Relaxed structures from a DFT study of an O vacancy near the interface of amorphous SiO2 on amorphous InGaZnO4

They can include metastable forms and reference structures, such as a clean host or a free molecule. Learned potentials proposed many of the starting structures, and made any amorphous part.

A periodic cell (Ga20In20O149Si35Zn20), relaxed in r2SCAN:
244
Lattice="11 0 0 0 11 0 0 0 26.3236" pbc="T T T"
O 6.93 4.563 0.016
Si 9.346 10.05 0.047
O 4.796 10.348 0.072
O 7.659 9.977 0.2
O 9.833 0.528 0.281
O 6.797 1.909 0.414
O 1.61 7.508 0.469
Zn 8.937 2.118 0.586
O 4.7 3.76 0.582
Zn 0.513 5.827 0.587
Ga 6.329 0.184 0.742
O 2.216 2.587 0.679
O 2.145 10.502 0.776
In 5.452 5.815 0.945
O 9.614 6.021 1.077
O 10.049 9.044 1.141
O 6.674 7.495 1.204
In 8.68 7.598 1.917
Ga 0.963 8.748 1.886
Zn 3.032 3.922 1.972
In 1.944 1.063 2.16
O 9.084 3.225 2.152
O 1.101 4.768 2.196
O 6.1 10.808 2.502
O 4.332 5.431 2.681
Zn 4.658 9.404 2.694
Ga 10.714 3.651 2.846
O 2.751 8.49 2.806
O 0.009 7.52 3.089
O 0.771 10.284 3.106
O 6.032 2.868 3.162
O 0.473 2.043 3.285
O 3.549 10.962 3.308
O 3.168 2.567 3.426
Zn 7.889 2.506 3.451
Zn 3.691 7.026 3.742
O 8.204 8.573 3.687
Ga 5.581 4.531 3.794
O 7.043 5.649 3.916
Zn 0.83 5.936 3.904
Zn 7.441 10.308 3.877
In 5.072 1.226 4.006
Ga 2.276 9.883 4.13
O 8.589 0.853 4.222
O 5.168 8.246 4.253
O 10.381 4.554 4.487
In 10.677 0.641 4.636
In 10 8.203 4.799
O 2.45 6.167 4.93
Zn 6.862 7.424 4.875
Ga 2.591 2.241 5.159
O 6.196 10.909 5.284
O 1.782 0.59 5.37
In 8.423 4.956 5.383
O 4.791 4.605 5.454
O 7.309 3.169 5.577
O 2.666 9.035 5.685
O 10.611 9.875 5.763
O 4.29 1.916 5.906
O 8.626 6.977 5.855
Zn 5.059 9.331 5.964
O 0.224 7.016 6.103
O 10.14 1.885 6.295
O 1.891 3.589 6.251
Zn 10.898 3.679 6.32
Ga 3.18 5.004 6.284
In 7.952 1.257 6.352
Ga 1.927 7.55 6.506
Ga 5.657 3.519 6.734
O 6.234 7.945 6.933
In 2.009 10.508 7.231
O 9.476 4.785 7.286
O 3.046 6.412 7.442
Ga 10.026 6.639 7.502
O 8.187 10.513 7.463
O 6.159 1.838 7.611
Zn 10.057 9.849 7.639
O 4.264 10.155 7.558
Ga 4.53 0.976 7.656
O 6.615 4.92 7.66
O 4.023 3.922 7.903
Ga 7.537 8.837 7.875
O 2.766 1.282 8.176
O 1.599 8.637 8.169
Zn 10.391 1.68 8.328
O 9.238 8.139 8.282
O 8.517 2.226 8.444
Zn 5.674 6.615 8.361
O 0.344 0.015 8.454
Ga 2.423 3.047 8.457
Ga 7.981 4.03 8.596
O 0.585 3.268 8.739
O 0.375 6.17 8.781
Ga 6.847 1.459 9.403
In 2.296 6.974 9.398
O 4.365 7.632 9.494
O 6.85 9.079 9.584
O 5.051 0.713 9.679
Ga 10.789 4.684 9.656
In 4.769 9.615 9.725
Zn 4.865 4.118 9.841
O 6.645 3.292 9.921
O 8.953 4.909 9.922
Zn 0.951 9.656 9.971
O 3.155 3.037 10.25
O 6.265 6.078 10.426
O 3.472 5.565 10.577
O 2.858 10.123 10.736
O 10.323 10.322 10.824
O 7.691 0.683 10.851
In 8.379 9.598 10.884
In 3.167 1.128 10.983
O 1.393 8.008 11.091
Ga 7.92 5.839 11.21
O 0.54 4.969 11.324
Ga 4.769 6.729 11.322
O 9.775 2.522 11.402
Zn 2.372 4.265 11.53
O 8.956 7.297 11.647
Ga 10.579 0.894 11.789
In 7.739 2.662 11.8
O 1.279 1.592 11.956
O 4.75 8.487 12.057
O 5.709 2.489 12.346
In 0.14 6.9 12.341
Zn 10.579 3.827 12.61
O 7.601 4.642 12.579
In 2.689 8.929 12.734
O 7.559 9.454 12.797
O 3.602 1.102 13.069
O 4.559 5.707 13.077
O 9.92 0.052 13.367
O 2.179 6.855 13.398
Si 5.111 1.527 13.543
O 2.443 4.154 13.46
Zn 8.5 7.887 13.545
Ga 5.745 9.19 13.538
Zn 7.904 0.2 13.63
O 10.21 5.495 13.628
O 5.927 0.119 13.663
O 10.394 8.387 13.67
O 1.356 10.161 13.764
In 5.957 4.216 13.895
Si 3.107 5.609 13.899
In 1.888 2.01 13.993
O 8.205 2.085 13.973
O 10.845 2.674 14.144
Si 10.813 9.886 14.122
O 6.649 7.77 14.424
O 4.062 9.215 14.524
O 5.11 2.528 14.786
Si 9.44 2.53 14.955
Si 9.737 5.432 15.174
O 8.648 6.637 15.422
O 9.048 4.01 15.504
O 6.341 5.303 15.533
O 3.414 5.621 15.488
Si 6.994 6.73 15.639
O 10.306 10.016 15.672
O 2.101 2.008 15.976
O 0.031 5.621 16.108
Si 4.031 9.688 16.094
O 9.671 1.528 16.198
O 5.346 10.605 16.295
O 2.719 10.511 16.534
O 7.856 10.732 16.531
Si 9.46 10.988 16.645
Si 3.584 5.086 17.014
O 4.414 3.725 17.078
O 6.631 7.388 17.069
O 4.202 8.449 17.105
Si 2.453 1.004 17.159
Si 6.472 0.165 17.287
O 6.301 1.767 17.452
O 2.083 4.881 17.616
Si 0.573 5.457 17.608
Si 5.231 7.482 17.89
O 3.766 1.421 18.039
Si 4.953 2.52 17.979
O 4.42 6.095 17.977
O 1.248 0.946 18.24
O 0.584 6.958 18.227
O 9.926 10.733 18.16
O 10.573 4.516 18.479
O 6.377 10.509 18.768
Si 10.887 0.695 19.043
O 10.02 2.045 19.274
O 5.687 8.043 19.35
O 5.341 3.103 19.457
O 2.588 8.045 19.635
Si 1.133 7.333 19.684
Si 10.3 3.552 19.75
Si 5.8 9.563 19.939
O 3.072 3.927 20.432
O 0.117 8.354 20.417
O 4.281 9.905 20.407
O 0.206 0.003 20.462
O 1.289 5.97 20.529
O 0.607 3.463 20.688
Si 4.651 3.825 20.709
O 9.079 4.109 20.685
Si 3.259 8.77 20.928
O 5.138 5.349 21.008
Si 1.729 4.526 21.079
Si 0.52 9.665 21.292
O 6.669 9.728 21.285
O 2.079 9.541 21.717
O 3.925 7.618 21.87
O 4.929 3.006 22.081
Si 8.787 3.961 22.272
Si 4.734 6.269 22.295
O 7.544 2.962 22.51
O 1.9 4.71 22.674
O 10.701 9.675 22.66
O 8.643 8.012 22.797
Si 6.699 10.345 22.802
O 6.014 0.81 22.887
O 6.169 6.763 22.86
Si 6.106 2.406 23.011
O 10.15 3.493 23.003
O 8.419 5.386 23.003
O 8.279 10.599 23.113
Si 7.702 6.813 23.322
Si 9.312 9.392 23.377
Si 3.041 5.13 23.751
O 6.055 9.36 23.884
O 5.836 2.902 24.535
Si 10.636 3.509 24.553
O 2.494 6.42 24.618
O 0.846 2.459 24.749
O 3.096 3.785 24.72
O 7.662 6.922 24.95
O 9.626 9.305 24.955
O 3.074 0.993 25.104
O 2.907 9.138 25.066
O 10.943 5.008 25.159
Si 2.35 2.465 25.379
O 9.236 3.195 25.355
In 8.777 5.265 25.714
Si 2.82 7.615 25.666
In 6.222 8.467 25.684
Si 3.211 10.539 25.877
Si 6.008 3.222 26.112
O 4.363 7.296 26.182

A periodic cell (Ga20In20O149Si35Zn20), relaxed in r2SCAN:
244
Lattice="11 0 0 0 11 0 0 0 26.3236" pbc="T T T"
O 3.944 7.72 0.023
O 6.572 4.456 0.125
O 7.491 9.886 0.122
Si 9.171 10.058 0.246
In 4.811 5.715 0.282
O 6.722 1.793 0.369
O 4.391 3.203 0.517
O 1.206 7.633 0.477
Zn 8.748 2.155 0.604
Ga 6.164 0.102 0.675
Zn 0.184 5.843 0.684
O 9.55 0.497 0.762
O 1.801 2.495 0.911
O 6.369 7.279 0.858
O 2.302 10.52 0.916
O 9.261 6.049 1.045
O 9.726 8.934 1.289
Zn 2.929 3.798 1.946
In 8.168 7.508 1.895
Ga 0.638 8.631 2.002
O 9.02 3.211 2.204
O 0.939 4.781 2.223
In 1.834 0.959 2.309
O 4.212 5.346 2.422
O 5.852 10.678 2.412
Zn 4.383 9.312 2.66
Ga 10.652 3.586 2.894
O 2.499 8.381 2.86
O 5.95 2.818 3.131
O 0.605 10.227 3.128
O 10.823 7.397 3.167
O 0.448 2.047 3.505
O 3.098 2.486 3.452
Zn 7.8 2.473 3.457
O 3.398 10.85 3.473
Ga 5.49 4.547 3.577
Zn 3.556 6.876 3.578
O 7.95 8.51 3.691
Zn 7.25 10.283 3.807
O 6.955 5.648 3.851
In 4.929 1.202 3.967
Zn 0.711 5.873 3.966
O 8.447 0.784 4.215
O 4.975 8.145 4.211
Ga 2.093 9.747 4.181
O 10.275 4.499 4.54
In 10.527 0.57 4.666
In 9.78 8.126 4.786
O 2.367 6.11 4.918
Zn 6.665 7.362 4.894
Ga 2.432 2.162 5.158
O 6.045 10.875 5.245
O 4.723 4.573 5.318
In 8.315 4.936 5.349
O 1.631 0.518 5.444
O 7.242 3.134 5.553
O 2.566 8.972 5.744
O 10.471 9.777 5.728
O 4.167 1.884 5.895
O 8.468 6.934 5.893
Zn 4.895 9.287 5.891
O 0.109 6.979 6.111
Ga 3.134 4.95 6.227
In 7.838 1.206 6.329
O 10.01 1.823 6.316
O 1.803 3.534 6.284
Zn 10.787 3.615 6.319
Ga 1.827 7.467 6.504
Ga 5.584 3.5 6.629
O 6.118 7.938 6.91
O 9.374 4.756 7.291
In 1.948 10.454 7.273
O 2.966 6.341 7.429
O 8.115 10.471 7.439
Ga 9.957 6.589 7.529
O 4.205 10.132 7.548
Ga 4.454 0.959 7.591
O 6.078 1.827 7.573
O 6.528 4.898 7.618
Zn 9.987 9.791 7.606
O 3.966 3.881 7.833
Ga 7.459 8.794 7.831
O 2.709 1.23 8.216
O 1.539 8.582 8.211
Zn 10.295 1.623 8.329
Zn 5.622 6.572 8.314
O 9.155 8.096 8.29
O 8.43 2.21 8.45
Ga 2.34 3.011 8.378
O 0.249 10.952 8.462
Ga 7.926 4.032 8.556
O 0.507 3.205 8.736
O 0.326 6.125 8.798
Ga 6.772 1.484 9.369
In 2.282 6.918 9.391
O 4.355 7.599 9.476
O 6.815 9.094 9.556
O 5.016 0.704 9.672
Ga 10.765 4.628 9.672
In 4.736 9.599 9.666
Zn 4.79 4.074 9.755
O 6.579 3.315 9.898
O 8.929 4.821 9.94
Zn 0.913 9.596 9.973
O 3.09 3.029 10.19
O 6.359 6.151 10.419
O 3.522 5.535 10.578
O 2.857 10.095 10.728
O 7.665 0.726 10.808
In 8.355 9.694 10.781
In 3.17 1.114 10.926
O 10.33 10.303 10.891
O 1.422 7.968 11.099
Ga 7.98 5.842 11.215
O 0.548 4.938 11.331
Ga 4.833 6.716 11.284
O 9.815 2.484 11.451
Zn 2.383 4.247 11.512
In 7.779 2.691 11.729
O 9.075 7.233 11.692
Ga 10.632 0.869 11.848
O 1.325 1.569 11.97
O 4.809 8.476 12.045
O 5.79 2.542 12.357
In 0.195 6.876 12.372
Zn 10.587 3.828 12.64
O 7.713 4.636 12.599
In 2.757 8.902 12.684
O 7.631 9.479 12.728
O 3.68 1.139 13.023
O 4.676 5.711 13.063
O 2.549 4.159 13.446
O 2.28 6.85 13.39
O 10.017 0.038 13.459
Si 5.187 1.545 13.514
Zn 8.61 7.958 13.491
Ga 5.842 9.191 13.484
O 5.998 0.129 13.598
Zn 7.987 0.218 13.617
O 10.397 5.478 13.738
O 10.492 8.383 13.751
O 1.478 10.135 13.762
In 6.071 4.221 13.91
Si 3.222 5.611 13.867
In 1.978 2.04 13.965
O 8.292 2.083 14.026
O 10.935 2.676 14.162
Si 10.947 9.878 14.179
O 6.835 7.852 14.468
O 4.212 9.13 14.55
O 5.21 2.517 14.788
Si 9.538 2.534 14.986
Si 9.882 5.426 15.265
O 6.437 5.381 15.529
O 3.55 5.631 15.463
O 8.805 6.636 15.496
O 9.155 4.012 15.554
Si 7.173 6.766 15.639
O 10.568 10.059 15.768
O 2.252 2.03 15.945
Si 4.219 9.713 16.063
O 5.535 10.647 16.172
O 9.825 1.573 16.256
O 0.121 5.605 16.278
O 2.897 10.518 16.476
O 8.075 10.724 16.491
Si 9.673 0.03 16.694
Si 3.747 5.112 16.979
Si 2.625 1.008 17.098
O 4.593 3.764 17.069
O 6.842 7.421 17.111
Si 6.668 0.174 17.161
O 4.457 8.6 17.239
O 6.494 1.759 17.412
O 2.285 4.985 17.647
Si 0.742 5.439 17.742
Si 5.425 7.494 17.845
Si 5.131 2.517 17.914
O 4.594 6.147 17.939
O 3.957 1.412 17.956
O 1.448 0.918 18.195
O 10.071 10.836 18.246
O 0.612 6.886 18.469
O 6.537 10.385 18.59
O 10.949 4.382 18.658
Si 0.168 0.669 19.115
O 5.505 3.046 19.406
O 5.894 7.954 19.493
O 10.465 2.026 19.603
O 2.6 8.162 19.598
Si 1.205 7.357 19.877
Si 5.939 9.719 19.886
Si 10.722 3.55 20.02
O 4.385 9.97 20.206
O 3.369 4.261 20.369
O 0.614 10.903 20.45
Si 4.929 3.963 20.587
O 5.66 5.436 20.556
O 9.37 4.09 20.748
O 0.21 8.35 20.674
Si 3.397 8.838 20.832
O 1.546 6.137 20.86
O 0.983 3.651 21.045
Si 5.681 6.969 20.954
O 6.811 9.927 21.184
Si 2.159 4.726 21.339
O 4.338 7.668 21.512
Si 0.736 9.675 21.463
O 2.319 9.458 21.845
O 6.927 7.228 21.89
O 5.15 3.239 22.001
Si 8.931 4.001 22.298
O 7.655 3.05 22.536
O 6.122 0.902 22.788
O 2.78 4.909 22.816
O 10.912 9.936 22.801
Si 6.807 10.437 22.767
O 8.597 5.48 22.876
Si 6.199 2.503 22.99
O 10.202 3.475 23.125
Si 7.961 6.947 23.107
O 9.095 8.081 23.068
O 8.379 10.629 23.125
Si 9.533 9.574 23.542
O 6.092 9.345 23.676
Si 3.013 5.189 24.43
O 5.771 2.873 24.496
O 7.3 6.833 24.588
Si 10.362 3.491 24.737
O 2.197 6.607 24.677
O 2.371 3.828 25.047
O 2.495 9.326 24.998
O 2.743 1.076 25.138
O 0.359 2.276 25.101
O 9.773 9.632 25.12
O 8.854 3.231 25.333
O 10.662 4.979 25.311
In 5.954 8.481 25.525
Si 1.899 2.392 25.625
In 8.339 5.288 25.736
Si 2.437 7.851 25.713
Si 3.065 10.626 25.836
O 4.72 10.445 26.024
Si 5.803 3.04 26.126

A periodic cell (Ga20In20O149Si35Zn20, charge +1, net moment 1 μB), relaxed in r2SCAN:
244
Lattice="11 0 0 0 11 0 0 0 26.3236" pbc="T T T"
O 4.68 10.255 0.042
O 6.827 4.553 0.067
O 7.564 9.991 0.132
Si 9.255 10.171 0.178
O 6.596 1.895 0.38
O 4.539 3.795 0.544
O 1.533 7.393 0.52
Zn 8.71 2.252 0.638
Zn 0.389 5.728 0.602
Ga 6.204 0.146 0.726
O 9.598 0.622 0.682
O 2.08 2.374 0.793
O 9.487 6.081 0.884
O 2.022 10.302 0.853
In 5.376 5.829 0.987
O 6.67 7.467 1.07
O 9.966 9.058 1.149
In 8.633 7.587 1.907
Ga 0.925 8.705 1.883
Zn 2.964 3.826 1.977
O 9 3.288 2.233
O 1.031 4.695 2.199
In 1.842 0.927 2.265
O 6.017 10.763 2.487
O 4.287 5.384 2.709
Zn 4.598 9.35 2.74
Ga 10.667 3.582 2.903
O 2.683 8.414 2.857
O 10.913 7.449 3.053
O 5.981 2.825 3.169
O 0.7 10.202 3.178
O 3.477 10.891 3.345
O 0.421 1.994 3.383
O 3.118 2.506 3.459
Zn 7.841 2.482 3.52
O 8.142 8.545 3.68
Ga 5.549 4.491 3.809
Zn 3.647 6.96 3.782
O 7.005 5.62 3.92
Zn 0.786 5.898 3.902
Zn 7.381 10.287 3.872
In 5.002 1.191 4.015
Ga 2.219 9.795 4.184
O 8.53 0.818 4.269
O 5.123 8.187 4.266
O 10.36 4.524 4.53
In 10.614 0.588 4.702
In 9.95 8.165 4.787
Zn 6.823 7.391 4.889
O 2.392 6.108 4.954
Ga 2.536 2.191 5.192
O 6.126 10.864 5.278
O 1.738 0.534 5.417
In 8.397 4.938 5.39
O 4.76 4.574 5.471
O 7.282 3.151 5.586
O 2.661 8.981 5.734
O 10.566 9.812 5.788
O 4.243 1.874 5.928
O 8.585 6.956 5.863
Zn 5.014 9.292 5.979
O 0.182 6.999 6.113
O 10.097 1.856 6.338
O 1.859 3.539 6.301
Ga 3.147 4.962 6.303
In 7.915 1.236 6.383
Zn 10.864 3.648 6.354
Ga 1.885 7.506 6.54
Ga 5.635 3.507 6.756
O 6.204 7.924 6.948
O 9.441 4.768 7.309
In 1.999 10.473 7.274
O 3.02 6.373 7.46
Ga 10 6.618 7.52
O 8.163 10.492 7.483
O 6.135 1.826 7.624
O 4.249 10.134 7.588
Ga 4.508 0.957 7.662
O 6.594 4.904 7.68
Zn 10.034 9.812 7.66
O 4.003 3.889 7.917
Ga 7.511 8.815 7.882
O 2.752 1.244 8.23
O 1.58 8.604 8.201
O 9.206 8.108 8.306
Zn 10.361 1.647 8.362
Zn 5.671 6.593 8.379
O 8.489 2.21 8.476
Ga 2.394 3.016 8.464
O 0.317 10.981 8.477
Ga 7.97 4.023 8.614
O 0.559 3.235 8.76
O 0.365 6.149 8.788
Ga 6.831 1.455 9.426
In 2.299 6.939 9.416
O 4.364 7.612 9.514
O 6.839 9.073 9.598
O 5.049 0.702 9.702
Ga 10.786 4.663 9.668
In 4.764 9.601 9.727
Zn 4.843 4.088 9.847
O 6.629 3.291 9.942
O 8.953 4.878 9.954
Zn 0.942 9.627 9.985
O 3.136 3.025 10.26
O 6.303 6.101 10.444
O 3.502 5.545 10.605
O 2.866 10.1 10.754
O 7.689 0.688 10.877
In 8.373 9.608 10.871
O 10.326 10.299 10.861
In 3.176 1.11 10.974
O 1.408 7.988 11.1
Ga 7.945 5.843 11.231
O 0.558 4.961 11.328
Ga 4.799 6.722 11.328
O 9.788 2.504 11.42
Zn 2.383 4.255 11.546
O 8.991 7.29 11.673
Ga 10.592 0.877 11.805
In 7.757 2.676 11.802
O 1.293 1.57 11.956
O 4.776 8.478 12.083
In 0.155 6.894 12.343
O 5.739 2.522 12.378
Zn 10.591 3.821 12.605
O 7.64 4.65 12.613
In 2.716 8.909 12.721
O 7.584 9.453 12.8
O 3.637 1.121 13.068
O 4.606 5.718 13.107
O 9.962 0.049 13.408
O 2.211 6.855 13.404
O 2.488 4.159 13.479
Zn 8.547 7.916 13.549
Ga 5.783 9.192 13.54
O 5.952 0.122 13.645
Zn 7.937 0.21 13.624
Si 5.142 1.538 13.554
O 10.261 5.487 13.64
O 10.441 8.383 13.702
O 1.414 10.152 13.769
In 5.998 4.223 13.921
Si 3.145 5.617 13.902
In 1.915 2.013 13.965
O 8.246 2.09 14.006
O 10.889 2.689 14.149
Si 10.873 9.881 14.137
O 6.72 7.831 14.513
O 4.12 9.145 14.576
O 5.171 2.519 14.82
Si 9.492 2.54 14.967
Si 9.805 5.435 15.184
O 8.719 6.637 15.448
O 9.114 4.019 15.536
O 3.443 5.65 15.504
O 6.37 5.341 15.565
Si 7.083 6.738 15.662
O 10.418 10.025 15.706
O 2.192 1.993 15.939
O 0.099 5.667 16.113
Si 4.106 9.706 16.1
O 9.757 1.552 16.22
O 5.384 10.685 16.219
O 7.933 10.77 16.429
Si 9.542 0.007 16.632
O 2.77 10.472 16.551
Si 3.604 5.114 17.017
Si 2.501 0.987 17.12
O 4.423 3.748 17.103
Si 6.552 0.198 17.172
O 6.774 7.364 17.152
O 4.401 8.575 17.246
O 6.356 1.771 17.471
Si 0.585 5.501 17.628
O 2.125 5.004 17.676
Si 5.346 7.457 17.864
O 3.811 1.399 18.012
Si 4.978 2.513 17.956
O 4.481 6.129 17.976
O 1.274 0.956 18.169
O 9.938 10.753 18.175
O 0.459 6.964 18.328
O 10.624 4.483 18.44
O 6.504 10.376 18.596
Si 10.948 0.705 19.02
O 10.099 2.047 19.314
O 5.339 3.064 19.447
O 5.825 7.944 19.514
O 2.51 8.06 19.568
Si 10.426 3.555 19.744
Si 1.043 7.374 19.759
Si 5.838 9.719 19.864
O 4.264 9.951 20.073
O 0.37 0.046 20.423
O 3.232 4.341 20.414
O 0.111 8.441 20.539
O 0.795 3.501 20.604
Si 4.783 4.001 20.616
O 5.537 5.458 20.591
O 9.22 4.132 20.681
O 1.215 6.068 20.683
Si 3.289 8.84 20.748
Si 5.58 6.993 20.983
Si 1.811 4.634 21.105
O 6.607 9.941 21.227
Si 0.621 9.763 21.342
O 4.241 7.727 21.516
O 2.208 9.554 21.694
O 5.011 3.275 22.038
O 6.822 7.202 21.95
Si 8.885 4.011 22.255
O 7.561 3.133 22.516
O 1.956 4.631 22.699
O 10.864 9.962 22.728
O 6.055 0.97 22.85
Si 6.724 10.493 22.788
O 8.624 5.496 22.922
Si 6.119 2.577 22.995
O 10.168 3.41 23.023
O 9.04 8.128 22.991
O 8.322 10.679 23.015
Si 7.939 6.97 23.095
Si 9.474 9.632 23.448
O 6.079 9.441 23.795
Si 2.9 4.865 23.989
O 5.746 3.014 24.505
Si 10.469 3.383 24.625
O 7.376 6.88 24.623
O 2.392 6.25 24.709
O 2.749 3.502 24.853
O 0.52 2.197 24.954
O 9.734 9.724 25.019
O 2.811 0.78 25.141
O 2.769 8.991 25.068
O 10.859 4.856 25.202
O 8.981 3.183 25.295
Si 2.052 2.194 25.507
In 8.592 5.301 25.574
In 6.132 8.459 25.592
Si 2.727 7.484 25.712
Si 3.06 10.361 25.922
Si 5.86 3.247 26.108
O 4.292 7.257 26.183

A periodic cell (Ga20In20O149Si35Zn20, charge +1, net moment 1 μB), relaxed in r2SCAN:
244
Lattice="11 0 0 0 11 0 0 0 26.3236" pbc="T T T"
O 4.706 10.263 0.025
O 7.566 9.959 0.136
Si 9.252 10.187 0.117
O 6.621 1.884 0.333
O 9.567 0.697 0.42
O 1.571 7.469 0.533
Zn 8.723 2.329 0.641
O 4.48 3.708 0.568
Ga 6.232 0.141 0.733
O 9.58 6.215 0.705
O 1.978 2.385 0.789
O 6.776 7.318 0.889
O 2.056 10.332 0.86
In 5.323 5.8 0.973
Zn 0.382 6.07 1.246
O 9.989 9.174 1.179
In 8.636 7.663 1.836
Ga 1.016 8.817 1.882
Zn 2.956 3.818 2.009
In 1.884 0.956 2.303
O 9.002 3.323 2.253
O 1.067 4.667 2.356
O 6.047 10.757 2.492
O 4.279 5.37 2.714
Zn 4.622 9.359 2.769
O 2.72 8.441 2.876
Ga 10.665 3.551 2.973
O 10.991 7.38 2.968
O 5.992 2.82 3.157
O 0.741 10.212 3.199
O 0.401 1.952 3.393
O 3.509 10.905 3.366
O 3.112 2.498 3.48
Zn 7.851 2.477 3.545
O 8.169 8.531 3.659
Ga 5.558 4.485 3.81
Zn 3.674 6.968 3.784
Zn 7.406 10.275 3.888
In 5.041 1.189 4.041
O 7.014 5.604 3.951
Zn 0.773 5.848 4.153
Ga 2.256 9.819 4.229
O 8.556 0.805 4.267
O 5.162 8.182 4.268
O 10.35 4.473 4.6
In 10.627 0.561 4.74
In 9.981 8.134 4.73
Zn 6.853 7.378 4.897
O 2.471 6.112 5
Ga 2.562 2.182 5.228
O 6.157 10.851 5.298
O 1.762 0.521 5.441
In 8.377 4.913 5.439
O 4.779 4.529 5.477
O 7.289 3.103 5.594
O 2.725 8.974 5.754
O 10.631 9.749 5.768
O 8.64 6.945 5.858
O 4.265 1.853 5.952
Zn 5.041 9.277 6.002
O 0.239 6.953 6.063
O 1.877 3.535 6.326
Ga 3.196 4.945 6.346
In 7.922 1.198 6.401
O 10.105 1.806 6.38
Zn 10.868 3.595 6.436
Ga 1.941 7.493 6.549
Ga 5.656 3.47 6.764
O 6.235 7.9 6.951
O 9.447 4.749 7.335
In 2.033 10.452 7.301
O 3.08 6.369 7.491
Ga 10.027 6.6 7.489
O 8.219 10.448 7.465
Zn 10.081 9.758 7.639
O 4.276 10.118 7.621
Ga 4.525 0.941 7.699
O 6.154 1.797 7.652
O 6.616 4.883 7.669
O 4.023 3.866 7.932
Ga 7.546 8.786 7.888
O 1.582 8.573 8.185
O 2.764 1.231 8.251
O 9.241 8.074 8.31
Zn 10.354 1.596 8.411
Zn 5.662 6.579 8.37
O 8.496 2.192 8.511
Ga 2.397 3.004 8.473
O 0.335 10.944 8.491
Ga 7.978 4.01 8.636
O 0.554 3.212 8.761
O 0.397 6.117 8.752
In 2.308 6.929 9.427
Ga 6.839 1.45 9.46
O 4.374 7.61 9.529
O 6.866 9.077 9.597
O 5.057 0.697 9.738
Ga 10.79 4.658 9.66
In 4.79 9.592 9.761
Zn 4.845 4.083 9.861
O 6.633 3.29 9.958
O 8.962 4.869 9.973
Zn 0.946 9.627 10
O 3.134 3.02 10.268
O 6.314 6.097 10.442
O 3.513 5.538 10.615
O 2.867 10.095 10.765
O 7.694 0.687 10.917
In 8.39 9.605 10.878
O 10.335 10.307 10.881
In 3.177 1.105 10.986
O 1.405 7.985 11.095
Ga 7.953 5.847 11.236
O 0.561 4.968 11.322
Ga 4.811 6.721 11.326
O 9.795 2.505 11.431
Zn 2.381 4.253 11.546
O 8.999 7.295 11.678
Ga 10.599 0.882 11.826
In 7.765 2.691 11.817
O 1.298 1.578 11.969
O 4.79 8.485 12.073
In 0.154 6.898 12.345
O 5.742 2.535 12.391
Zn 10.602 3.827 12.603
O 7.641 4.663 12.626
In 2.72 8.911 12.716
O 7.593 9.452 12.806
O 3.639 1.126 13.079
O 4.61 5.726 13.112
O 9.969 0.054 13.428
O 2.212 6.86 13.402
O 2.49 4.165 13.48
Ga 5.791 9.197 13.53
O 5.958 0.127 13.638
Zn 7.942 0.218 13.604
Si 5.146 1.542 13.561
O 10.261 5.488 13.641
Zn 8.55 7.915 13.554
O 10.443 8.383 13.714
O 1.419 10.149 13.769
In 5.993 4.226 13.925
Si 3.146 5.623 13.898
In 1.921 2.027 13.974
O 8.25 2.095 14.011
Si 10.882 9.88 14.147
O 10.893 2.699 14.153
O 6.71 7.824 14.504
O 4.122 9.15 14.558
O 5.173 2.517 14.831
Si 9.496 2.544 14.97
Si 9.797 5.437 15.182
O 8.709 6.638 15.445
O 9.114 4.021 15.544
O 3.44 5.651 15.501
O 6.364 5.337 15.574
Si 7.073 6.738 15.655
O 10.439 10.026 15.721
O 2.182 2.015 15.952
O 0.086 5.679 16.116
Si 4.106 9.714 16.078
O 9.766 1.556 16.222
O 5.393 10.681 16.204
O 7.946 10.768 16.42
O 2.773 10.488 16.521
Si 9.553 0.011 16.632
Si 3.595 5.11 17.011
Si 2.51 0.993 17.114
O 4.421 3.75 17.107
O 6.757 7.371 17.142
Si 6.562 0.194 17.154
O 4.38 8.579 17.223
O 6.368 1.768 17.46
Si 0.585 5.531 17.625
O 2.111 5 17.661
Si 5.323 7.462 17.84
Si 4.99 2.51 17.944
O 3.827 1.393 18
O 4.462 6.134 17.968
O 1.3 0.936 18.182
O 9.942 10.769 18.18
O 0.499 7.013 18.295
O 10.616 4.553 18.48
O 6.514 10.365 18.573
Si 10.959 0.721 19.015
O 10.132 2.082 19.275
O 5.354 3.058 19.439
O 5.79 7.943 19.489
O 2.539 8.125 19.555
Si 10.384 3.587 19.748
Si 1.076 7.428 19.726
Si 5.855 9.718 19.847
O 4.294 9.996 20.093
O 3.155 4.247 20.279
O 0.352 0.09 20.441
O 0.134 8.479 20.514
Si 4.704 3.967 20.584
O 9.105 4.082 20.637
O 5.412 5.446 20.609
O 1.261 6.118 20.642
O 0.692 3.584 20.703
Si 3.304 8.89 20.755
Si 5.54 6.986 20.948
Si 1.815 4.669 21.058
O 6.659 9.921 21.195
Si 0.624 9.796 21.338
O 4.247 7.768 21.522
O 2.214 9.601 21.691
O 6.85 7.152 21.832
O 4.861 3.235 22.012
Si 8.77 3.971 22.209
O 7.382 3.235 22.521
O 2.151 4.731 22.62
O 10.859 9.962 22.727
O 6.036 0.962 22.774
Si 6.722 10.491 22.751
O 8.688 5.481 22.866
O 9.037 8.117 22.891
Si 5.978 2.562 22.967
O 9.96 3.171 22.959
Si 7.954 6.943 22.986
O 8.315 10.676 23.029
Si 9.461 9.602 23.417
O 6.051 9.446 23.745
Si 1.931 4.838 24.195
O 5.604 2.932 24.493
Si 10.513 3.301 24.472
O 7.313 6.877 24.482
O 0.349 4.715 24.592
O 2.432 6.29 24.679
O 2.656 3.541 24.85
O 0.511 2.095 24.865
O 9.696 9.589 24.996
O 2.78 9.019 25.06
O 2.849 0.81 25.158
O 9.232 3.5 25.445
Si 2.022 2.183 25.51
In 6.117 8.463 25.54
In 8.406 5.438 25.61
Si 2.736 7.512 25.703
Si 3.092 10.381 25.923
Si 5.776 3.185 26.087
O 4.294 7.268 26.173
O 6.733 4.505 26.318
